TlGaF4 (I-4m2)

This crystal was built from CsGaF4 (I-4m2; itself a randomly generated crystal) by replacing Cs by Tl.

Method
The geometry is from PBE (our DFT code, 420 eV cutoff) under symmetry constraints. Single-point runs followed with G0W0@PBE (VASP). Values from the machine-learned potential PET-MAD-S 1.6 follow a separate relaxation.

Computing times, on virtual CPUs of a shared Intel Xeon (Granite Rapids) server
Method | k-points | One run
PBE (our DFT code) | 7×7×7 | 36 s on 1 CPU
r2SCAN (our DFT code) | 7×7×7 | 18 s on 1 CPU
HSE06@PBE (GPAW) | 4×4×4 | not given
G0W0@PBE (VASP) | 3×3×3 | not given
PET-MAD-S 1.6 | n/a | under 1 s on 1 CPU
One run is the wall time to compute the 6-atom cell from scratch, at fixed geometry with those k-points, plus any analysis of its bands, orbitals and charges, which differs between methods.

A machine-learned potential finds that this structure, once disturbed, distorts and gains at least 16 meV per atom. The G0W0@PBE k-mesh misses a band edge, which was reached by a step of 0.39 eV along the PBE bands. Spin-orbit coupling is left out of the properties listed below, though the crystal holds Tl.

Structure
The crystal is tetragonal (I-4m2). Its primitive cell in extended XYZ format, in Å:
6
Lattice="-3.8422 3.8422 1.947 3.8422 -3.8422 1.947 3.8422 3.8422 -1.947" pbc="T T T"
F 0 1.562 1.04
F 3.842 2.28 -0.907
F 1.562 0 2.854
F 2.28 3.842 0.907
Ga 0 0 1.947
Tl 3.842 0 0.974

Properties
Property | Method and value
Band gap (eV) | PBE gives 4.29, G0W0@PBE gives 7.46
Formation energy (eV/atom) | PBE gives −2.303, PET-MAD-S 1.6 gives −2.523
Volume per atom (Å³) | PBE gives 19.16, PET-MAD-S 1.6 gives 17.19
Bulk modulus (GPa) | PET-MAD-S 1.6 gives 27
Harmonic-mean electron mass (m_e) | PBE gives 0.606

In PBE the gap is indirect; the valence edge is mainly F p and Tl s; the conduction edge is mainly Tl p and Ga s. RevPBE in the program GPAW disagrees on the volume per atom, giving 20.74 Å³.

Stability
At 0 K, PBE finds a vibration that is very soft or unstable.